Relaxed structures from a DFT study of the reaction SiH2Cl2(g) → SiHCl2* + H* (dissociative adsorption; SiHCl2 goes to the Ge atom and H to the Si atom) at the two atoms of one dimer (bare Si and bare Ge) on clean Si(001)-2×1

They can include metastable forms and reference structures, such as a clean host or a free molecule. Learned potentials proposed many of the starting structures, and made any amorphous part.

A slab (Cl2GeH34Si112), relaxed in r2SCAN+rVV10 with the first 64 atoms held:
149
Lattice="15.3748 0 0 0 15.3748 0 0 0 25" pbc="T T F"
H 1.922 0.789 6
H 5.766 0.789 6
H 9.609 0.789 6
H 13.453 0.789 6
H 1.922 3.055 6
H 5.766 3.055 6
H 9.609 3.055 6
H 13.453 3.055 6
H 1.922 4.633 6
H 5.766 4.633 6
H 9.609 4.633 6
H 13.453 4.633 6
H 1.922 6.899 6
H 5.766 6.899 6
H 9.609 6.899 6
H 13.453 6.899 6
H 1.922 8.476 6
H 5.766 8.476 6
H 9.609 8.476 6
H 13.453 8.476 6
H 1.922 10.742 6
H 5.766 10.742 6
H 9.609 10.742 6
H 13.453 10.742 6
H 1.922 12.32 6
H 5.766 12.32 6
H 9.609 12.32 6
H 13.453 12.32 6
H 1.922 14.586 6
H 5.766 14.586 6
H 9.609 14.586 6
H 13.453 14.586 6
Si 1.922 1.922 6.968
Si 5.766 1.922 6.968
Si 9.609 1.922 6.968
Si 13.453 1.922 6.968
Si 1.922 5.766 6.968
Si 5.766 5.766 6.968
Si 9.609 5.766 6.968
Si 13.453 5.766 6.968
Si 1.922 9.609 6.968
Si 5.766 9.609 6.968
Si 9.609 9.609 6.968
Si 13.453 9.609 6.968
Si 1.922 13.453 6.968
Si 5.766 13.453 6.968
Si 9.609 13.453 6.968
Si 13.453 13.453 6.968
Si 0 1.922 8.327
Si 3.844 1.922 8.327
Si 7.687 1.922 8.327
Si 11.531 1.922 8.327
Si 0 5.766 8.327
Si 3.844 5.766 8.327
Si 7.687 5.766 8.327
Si 11.531 5.766 8.327
Si 0 9.609 8.327
Si 3.844 9.609 8.327
Si 7.687 9.609 8.327
Si 11.531 9.609 8.327
Si 0 13.453 8.327
Si 3.844 13.453 8.327
Si 7.687 13.453 8.327
Si 11.531 13.453 8.327
Si 3.909 0 9.683
Si 7.672 0 9.686
Si 11.595 -0.001 9.682
Si 15.36 0 9.685
Si 3.862 3.844 9.687
Si 7.627 3.845 9.688
Si 11.541 3.844 9.687
Si 15.312 3.843 9.679
Si 3.906 7.686 9.681
Si 7.669 7.687 9.684
Si 11.595 7.686 9.679
Si 15.357 7.687 9.684
Si 3.862 11.532 9.685
Si 7.627 11.53 9.685
Si 11.546 11.533 9.683
Si 15.311 11.533 9.678
Si 1.955 0.001 10.941
Si 1.89 3.845 10.94
Si 1.952 7.686 10.939
Si 9.64 7.684 10.936
Si 1.89 11.534 10.937
Si 9.582 11.528 10.948
Si 9.641 15.373 10.942
Si 9.578 3.854 10.959
Si 5.795 0 11.145
Si 13.482 -0.001 11.139
Si 5.738 3.844 11.147
Si 13.424 3.84 11.132
Si 5.791 7.685 11.14
Si 13.48 7.687 11.138
Si 5.738 11.532 11.143
Si 13.425 11.536 11.131
Si 1.921 1.924 12.268
Si 9.613 1.919 12.271
Si 1.919 5.767 12.269
Si 9.608 5.78 12.285
Si 1.915 9.611 12.261
Si 9.62 9.601 12.262
Si 1.92 13.453 12.268
Si 9.609 13.452 12.274
Si 13.452 1.921 12.544
Si 13.445 5.758 12.536
Si 5.763 9.606 12.545
Si 13.446 9.618 12.533
Si 13.45 13.452 12.547
Si 5.766 1.92 12.556
Si 5.763 5.767 12.558
Si 5.766 13.453 12.557
Si 3.734 1.819 13.808
Si 11.431 1.809 13.803
Si 0.102 2.03 13.8
Si 7.798 2.017 13.806
Si 0.091 5.647 13.792
Si 7.795 5.671 13.807
Si 3.731 5.875 13.809
Si 11.435 5.873 13.805
Si 3.729 9.509 13.794
Si 11.433 9.506 13.796
Si 0.092 9.725 13.787
Si 7.809 9.696 13.768
Si 0.102 13.343 13.801
Si 7.793 13.339 13.815
Si 3.734 13.565 13.807
Si 11.427 13.561 13.809
Si 0.979 -0.001 14.537
Si 2.844 3.847 14.542
Si 10.553 3.844 14.513
Si 0.95 7.686 14.514
Si 2.843 11.537 14.533
Si 10.544 11.526 14.518
Si 8.69 15.366 14.547
Si 8.621 7.689 14.673
Si 8.338 3.843 15.237
Si 3.166 7.697 15.241
Si 8.32 11.501 15.243
Si 3.202 0.004 15.263
Si 10.916 -0.001 15.267
Si 0.617 3.844 15.264
Si 0.619 11.528 15.261
Ge 10.987 7.693 15.415
H 5.801 8.822 16.27
H 8.038 7.789 16.41
Si 6.687 8.008 17.113
Cl 5.945 6.15 17.41
Cl 7.137 8.934 18.851

A slab (Cl2GeH34Si112), relaxed in r2SCAN+rVV10 with the first 64 atoms held:
149
Lattice="15.3748 0 0 0 15.3748 0 0 0 25" pbc="T T F"
H 1.922 0.789 6
H 5.766 0.789 6
H 9.609 0.789 6
H 13.453 0.789 6
H 1.922 3.055 6
H 5.766 3.055 6
H 9.609 3.055 6
H 13.453 3.055 6
H 1.922 4.633 6
H 5.766 4.633 6
H 9.609 4.633 6
H 13.453 4.633 6
H 1.922 6.899 6
H 5.766 6.899 6
H 9.609 6.899 6
H 13.453 6.899 6
H 1.922 8.476 6
H 5.766 8.476 6
H 9.609 8.476 6
H 13.453 8.476 6
H 1.922 10.742 6
H 5.766 10.742 6
H 9.609 10.742 6
H 13.453 10.742 6
H 1.922 12.32 6
H 5.766 12.32 6
H 9.609 12.32 6
H 13.453 12.32 6
H 1.922 14.586 6
H 5.766 14.586 6
H 9.609 14.586 6
H 13.453 14.586 6
Si 1.922 1.922 6.968
Si 5.766 1.922 6.968
Si 9.609 1.922 6.968
Si 13.453 1.922 6.968
Si 1.922 5.766 6.968
Si 5.766 5.766 6.968
Si 9.609 5.766 6.968
Si 13.453 5.766 6.968
Si 1.922 9.609 6.968
Si 5.766 9.609 6.968
Si 9.609 9.609 6.968
Si 13.453 9.609 6.968
Si 1.922 13.453 6.968
Si 5.766 13.453 6.968
Si 9.609 13.453 6.968
Si 13.453 13.453 6.968
Si 0 1.922 8.327
Si 3.844 1.922 8.327
Si 7.687 1.922 8.327
Si 11.531 1.922 8.327
Si 0 5.766 8.327
Si 3.844 5.766 8.327
Si 7.687 5.766 8.327
Si 11.531 5.766 8.327
Si 0 9.609 8.327
Si 3.844 9.609 8.327
Si 7.687 9.609 8.327
Si 11.531 9.609 8.327
Si 0 13.453 8.327
Si 3.844 13.453 8.327
Si 7.687 13.453 8.327
Si 11.531 13.453 8.327
Si 3.909 -0.001 9.683
Si 7.671 0 9.686
Si 11.595 0 9.682
Si 15.359 0 9.684
Si 3.86 3.843 9.684
Si 7.628 3.845 9.686
Si 11.545 3.844 9.686
Si 15.31 3.843 9.68
Si 3.907 7.687 9.68
Si 7.671 7.687 9.684
Si 11.596 7.687 9.68
Si 15.356 7.688 9.684
Si 3.861 11.532 9.685
Si 7.628 11.53 9.687
Si 11.545 11.531 9.687
Si 15.309 11.532 9.68
Si 1.954 0 10.94
Si 9.64 0.001 10.942
Si 1.89 3.842 10.938
Si 1.952 7.688 10.936
Si 9.642 7.69 10.936
Si 1.889 11.531 10.938
Si 9.581 3.855 10.953
Si 9.581 11.524 10.955
Si 13.482 -0.001 11.139
Si 5.736 3.84 11.14
Si 13.425 3.844 11.138
Si 5.791 7.689 11.138
Si 13.481 7.688 11.14
Si 5.737 11.533 11.142
Si 13.424 11.53 11.138
Si 5.794 15.372 11.144
Si 1.92 1.922 12.268
Si 9.611 1.924 12.27
Si 1.917 5.766 12.262
Si 9.615 5.781 12.276
Si 1.919 9.609 12.265
Si 9.614 9.598 12.276
Si 1.919 13.452 12.267
Si 9.611 13.455 12.273
Si 13.453 1.922 12.544
Si 5.759 5.764 12.542
Si 13.447 5.764 12.545
Si 5.763 9.611 12.546
Si 13.444 9.61 12.546
Si 13.45 13.452 12.546
Si 5.763 1.919 12.552
Si 5.766 13.452 12.557
Si 3.734 1.815 13.806
Si 11.431 1.81 13.803
Si 0.102 2.03 13.801
Si 7.793 2.017 13.803
Si 0.101 5.658 13.797
Si 7.795 5.673 13.775
Si 3.732 5.875 13.795
Si 11.43 5.882 13.811
Si 3.735 9.507 13.797
Si 11.428 9.495 13.813
Si 0.099 9.716 13.797
Si 7.8 9.696 13.78
Si 0.101 13.342 13.8
Si 7.796 13.34 13.812
Si 3.731 13.561 13.805
Si 11.428 13.562 13.806
Si 2.846 3.846 14.533
Si 10.561 3.849 14.511
Si 0.982 7.688 14.536
Si 2.841 11.532 14.536
Si 10.55 11.525 14.518
Si 0.978 15.373 14.536
Si 8.689 15.367 14.544
Si 8.568 7.681 14.695
Si 8.335 3.853 15.221
Si 8.331 11.509 15.24
Si 3.201 0 15.262
Si 10.914 0 15.266
Si 0.622 3.846 15.261
Si 3.212 7.691 15.253
Si 0.615 11.528 15.264
Ge 10.941 7.686 15.43
H 5.688 5.557 16.291
Cl 7.345 7.824 16.999
Si 6.319 6.062 17.521
H 7.305 5.177 18.151
Cl 4.907 6.597 18.876

A slab (Cl2GeH34Si112), relaxed in r2SCAN+rVV10 with the first 64 atoms held:
149
Lattice="15.3748 0 0 0 15.3748 0 0 0 25" pbc="T T F"
H 1.922 0.789 6
H 5.766 0.789 6
H 9.609 0.789 6
H 13.453 0.789 6
H 1.922 3.055 6
H 5.766 3.055 6
H 9.609 3.055 6
H 13.453 3.055 6
H 1.922 4.633 6
H 5.766 4.633 6
H 9.609 4.633 6
H 13.453 4.633 6
H 1.922 6.899 6
H 5.766 6.899 6
H 9.609 6.899 6
H 13.453 6.899 6
H 1.922 8.476 6
H 5.766 8.476 6
H 9.609 8.476 6
H 13.453 8.476 6
H 1.922 10.742 6
H 5.766 10.742 6
H 9.609 10.742 6
H 13.453 10.742 6
H 1.922 12.32 6
H 5.766 12.32 6
H 9.609 12.32 6
H 13.453 12.32 6
H 1.922 14.586 6
H 5.766 14.586 6
H 9.609 14.586 6
H 13.453 14.586 6
Si 1.922 1.922 6.968
Si 5.766 1.922 6.968
Si 9.609 1.922 6.968
Si 13.453 1.922 6.968
Si 1.922 5.766 6.968
Si 5.766 5.766 6.968
Si 9.609 5.766 6.968
Si 13.453 5.766 6.968
Si 1.922 9.609 6.968
Si 5.766 9.609 6.968
Si 9.609 9.609 6.968
Si 13.453 9.609 6.968
Si 1.922 13.453 6.968
Si 5.766 13.453 6.968
Si 9.609 13.453 6.968
Si 13.453 13.453 6.968
Si 0 1.922 8.327
Si 3.844 1.922 8.327
Si 7.687 1.922 8.327
Si 11.531 1.922 8.327
Si 0 5.766 8.327
Si 3.844 5.766 8.327
Si 7.687 5.766 8.327
Si 11.531 5.766 8.327
Si 0 9.609 8.327
Si 3.844 9.609 8.327
Si 7.687 9.609 8.327
Si 11.531 9.609 8.327
Si 0 13.453 8.327
Si 3.844 13.453 8.327
Si 7.687 13.453 8.327
Si 11.531 13.453 8.327
Si 3.908 0 9.683
Si 7.671 0 9.686
Si 11.595 0 9.682
Si 15.359 0 9.685
Si 3.86 3.843 9.684
Si 7.627 3.844 9.685
Si 11.548 3.843 9.684
Si 15.311 3.843 9.68
Si 3.906 7.688 9.68
Si 7.67 7.687 9.684
Si 11.597 7.688 9.68
Si 15.357 7.687 9.685
Si 3.859 11.532 9.685
Si 7.627 11.53 9.686
Si 11.545 11.531 9.687
Si 15.31 11.532 9.681
Si 1.953 0.001 10.941
Si 9.641 0 10.942
Si 1.891 3.844 10.939
Si 9.584 3.845 10.947
Si 1.953 7.687 10.939
Si 9.641 7.688 10.935
Si 1.889 11.532 10.939
Si 9.58 11.523 10.953
Si 5.793 0.001 11.143
Si 13.482 0 11.141
Si 5.736 3.841 11.14
Si 13.426 3.843 11.138
Si 5.791 7.688 11.138
Si 13.48 7.688 11.142
Si 5.736 11.534 11.141
Si 13.424 11.531 11.139
Si 1.919 1.924 12.268
Si 9.609 1.921 12.273
Si 1.922 5.765 12.267
Si 9.618 5.771 12.262
Si 1.919 9.609 12.266
Si 9.61 9.597 12.276
Si 1.92 13.453 12.268
Si 9.611 13.454 12.27
Si 13.452 1.923 12.547
Si 5.761 5.765 12.542
Si 13.449 5.762 12.546
Si 5.759 9.611 12.545
Si 13.445 9.611 12.547
Si 13.45 13.452 12.548
Si 5.763 1.922 12.553
Si 5.763 13.456 12.554
Si 3.733 1.818 13.806
Si 11.429 1.812 13.807
Si 0.103 2.034 13.802
Si 7.791 2.029 13.809
Si 0.103 5.656 13.799
Si 7.803 5.668 13.762
Si 3.738 5.874 13.804
Si 11.427 5.871 13.805
Si 3.734 9.505 13.801
Si 11.425 9.504 13.811
Si 0.1 9.716 13.799
Si 7.792 9.712 13.784
Si 0.102 13.343 13.801
Si 7.793 13.352 13.804
Si 3.733 13.563 13.807
Si 11.426 13.562 13.806
Si 0.977 0.001 14.536
Si 8.687 0.003 14.544
Si 2.845 3.847 14.537
Si 10.542 3.844 14.515
Si 0.985 7.687 14.534
Si 2.846 11.533 14.536
Si 10.54 11.531 14.521
Si 8.586 7.687 14.655
Si 8.318 3.862 15.239
Si 8.319 11.525 15.24
Si 3.199 0.003 15.261
Si 10.913 0 15.266
Si 0.621 3.847 15.269
Si 3.211 7.69 15.26
Si 0.622 11.529 15.262
Ge 10.947 7.687 15.414
H 7.651 7.665 16.213
H 8.952 6.181 17.716
Si 7.878 7.176 17.655
Cl 6.092 6.39 18.183
Cl 8.33 8.842 18.704
